Relaxed surfaces of N3Be12C9B3Si8Ge (P63cm)

Miller indices refer to the conventional cell with roughly a = 5.4 Å, c = 25.2 Å. A slab's termination, or an adsorbate's site, needn't be the most stable one. Unless it was free, the lattice is the bulk crystal's, which may come from another functional.

A (0001) slab (6 B, 24 Be, 18 C, 2 Ge, 6 N and 16 Si atoms), relaxed in r2SCAN with the first 42 atoms held:
72
Lattice="5.4121 0 0 -2.706 4.687 0 0 0 37.8761" pbc="T T F"
Ge 0 0 12.618
C 2.706 1.562 13.014
C 0 3.125 13.014
Si 1.985 0 13.65
Si -0.993 1.719 13.65
Si 1.713 2.968 13.65
C 1.822 0 15.555
C -0.911 1.578 15.555
C 1.795 3.109 15.555
Si 0 0 16.128
Si 2.706 1.562 16.176
Si 0 3.125 16.176
N 0 0 17.892
N 2.706 1.562 17.92
N 0 3.125 17.92
Be 1.801 0 18.295
Be -0.901 1.56 18.295
Be 1.805 3.127 18.295
Be 0 0 19.581
Be 2.706 1.562 19.595
Be 0 3.125 19.595
C 1.802 0 20.212
C -0.901 1.561 20.212
C 1.805 3.126 20.212
Be 3.615 0 20.824
Be 0.899 1.556 20.824
Be -1.807 3.131 20.824
Be 1.856 0 22.048
Be -0.928 1.607 22.048
Be 1.778 3.08 22.048
B 3.737 0 22.883
B 0.837 1.451 22.883
B -1.869 3.236 22.883
C 0 0 23.275
Si 2.706 1.562 23.726
Si 0 3.125 23.726
Ge 0 0 25.249
C 2.706 1.562 25.645
C 0 3.125 25.645
Si 3.427 0 26.28
Si 0.993 1.719 26.28
Si -1.713 2.968 26.28
Be 0 0 7.086
Be 2.706 1.562 7.087
Be 0 3.125 7.087
C 3.607 0 7.551
C 0.903 1.564 7.551
C -1.803 3.124 7.551
Be 1.801 0 8.177
Be -0.9 1.559 8.177
Be 1.806 3.128 8.177
Be 3.554 0 9.443
Be 0.929 1.609 9.443
Be -1.777 3.078 9.443
B 1.675 0 10.249
B -0.837 1.451 10.249
B 1.869 3.236 10.249
C 0 0 10.645
Si 2.706 1.562 11.104
Si 0 3.125 11.104
C 3.591 0 28.174
C 0.911 1.577 28.174
C -1.795 3.11 28.174
Si 0 0 28.765
Si 2.706 1.562 28.819
Si 0 3.125 28.819
N 0 0 30.532
N 2.706 1.562 30.573
N 0 3.125 30.573
Be 3.614 0 30.731
Be 0.899 1.558 30.731
Be -1.807 3.129 30.731
